Relaxed crystal structures

TbSe (Fm-3m), relaxed in r2SCAN:
{"group": "Fm-3m", "cell": {"a": 5.767}, "sites": [["Tb", "4a", 0, 0, 0], ["Se", "4b", 0.5, 0.5, 0.5]]}
